Relaxed structures: Ge/Si0.3125Ge0.6875 on Si0.125Ge0.875(001)

Each layer is strained to the substrate's lattice, and an alloy is one quasirandom cell.

Bulk Si0.3125Ge0.6875, strained in its (001) plane (22 Ge and 10 Si atoms), relaxed in r2SCAN+rVV10:
32
Lattice="7.9521 0 0 0 7.9521 0 0 0 11.0789" pbc="T T T"
Si 0.03 0.025 0.68
Si 0.006 3.95 0.66
Ge 3.972 4.006 0.652
Ge 3.946 7.921 0.674
Si 1.966 0.001 2.043
Ge 5.988 0.006 2.037
Ge 1.961 3.975 2.049
Ge 5.992 3.97 2.043
Ge 1.971 5.995 3.425
Ge 5.981 5.968 3.448
Ge 2.007 1.957 3.45
Ge 5.944 1.983 3.474
Si 3.971 1.983 4.842
Ge 3.967 5.969 4.832
Ge 0.004 1.958 4.877
Ge 0.009 5.996 4.871
Ge 3.971 0.027 6.234
Ge 3.965 3.949 6.226
Ge 0.008 3.985 6.253
Si 0.004 7.946 6.259
Ge 5.989 7.928 7.629
Ge 1.961 0.003 7.652
Ge 1.988 3.973 7.675
Ge 5.961 4 7.651
Si 1.952 1.984 9.029
Ge 6.001 1.98 9.035
Si 2.006 5.968 9.023
Si 5.947 5.972 9.028
Si 3.972 5.973 10.343
Si 0.031 1.985 10.414
Ge 3.946 1.979 10.364
Ge 0.006 5.967 10.393

A superlattice of the two layers (82 Ge and 14 Si atoms), relaxed in r2SCAN:
96
Lattice="7.9521 0 0 0 7.9521 0 0 0 33.6449" pbc="T T T"
Ge 0 0.004 0.737
Ge 3.976 0.024 0.697
Ge 0.006 3.972 0.724
Ge 3.971 3.952 0.689
Ge 1.998 0.005 2.136
Ge 5.954 0.005 2.136
Ge 1.996 3.971 2.132
Ge 5.956 3.972 2.123
Ge 1.994 5.963 3.546
Ge 5.958 5.961 3.544
Ge 1.991 1.989 3.554
Ge 5.961 1.991 3.552
Ge 0 1.989 4.967
Ge 3.976 1.988 4.972
Ge 0 5.963 4.96
Ge 3.976 5.964 4.969
Ge 3.977 -0.001 6.387
Ge 0 3.978 6.384
Ge 3.976 3.977 6.387
Ge -0.001 7.951 6.383
Ge 1.988 0 7.803
Ge 5.965 0 7.803
Ge 1.988 3.976 7.803
Ge 5.964 3.977 7.803
Ge 1.989 1.988 9.222
Ge 5.964 1.988 9.221
Ge 1.989 5.964 9.222
Ge 5.963 5.964 9.221
Ge 3.977 1.988 10.642
Ge 7.951 1.989 10.637
Ge 3.977 5.964 10.642
Ge 7.951 5.964 10.636
Ge 3.976 0 12.061
Ge 3.978 3.976 12.063
Ge 7.951 3.977 12.054
Ge 0 7.951 12.052
Ge 1.983 0 13.472
Ge 5.97 0 13.473
Ge 1.983 3.977 13.472
Ge 5.97 3.977 13.482
Ge 1.98 1.989 14.885
Ge 5.973 1.983 14.895
Ge 1.974 5.964 14.888
Ge 5.979 5.969 14.898
Ge 0.005 1.984 16.33
Ge 3.972 1.985 16.289
Ge 0.005 5.968 16.344
Ge 3.972 5.968 16.287
Si 0.026 0.01 17.714
Ge 3.949 0 17.71
Si 0 3.966 17.693
Ge 3.975 3.977 17.697
Si 1.963 0.008 19.071
Ge 5.99 0.007 19.074
Ge 1.956 3.968 19.08
Ge 5.996 3.969 19.084
Ge 1.972 5.997 20.45
Ge 2.003 1.956 20.486
Ge 5.947 1.982 20.511
Ge 5.979 5.97 20.483
Ge 0.004 1.957 21.913
Si 3.97 1.983 21.872
Ge 0.011 5.997 21.899
Ge 3.965 5.969 21.864
Ge 3.97 0.028 23.264
Ge 3.965 3.949 23.257
Ge 0.009 3.986 23.283
Si 0.005 7.944 23.289
Ge 1.96 0.003 24.681
Ge 1.988 3.973 24.705
Ge 5.962 4 24.679
Ge 5.99 7.927 24.657
Si 2.006 5.969 26.05
Si 1.951 1.984 26.057
Ge 6.003 1.979 26.062
Si 5.947 5.973 26.055
Si 0.032 1.984 27.441
Ge 3.945 1.978 27.389
Ge 0.006 5.968 27.418
Si 3.972 5.974 27.366
Ge 3.972 4.007 28.749
Si 0.031 0.025 28.786
Si 0.006 3.951 28.763
Ge 3.945 7.92 28.778
Si 1.966 0 30.149
Ge 5.988 0.006 30.14
Ge 1.964 3.976 30.147
Ge 5.989 3.97 30.139
Ge 2.015 1.96 31.548
Ge 1.973 5.991 31.531
Ge 5.979 5.964 31.546
Ge 5.936 1.987 31.571
Si 3.971 1.983 32.948
Ge 3.972 5.968 32.938
Ge 0.005 1.982 32.955
Ge 0.004 5.97 32.97
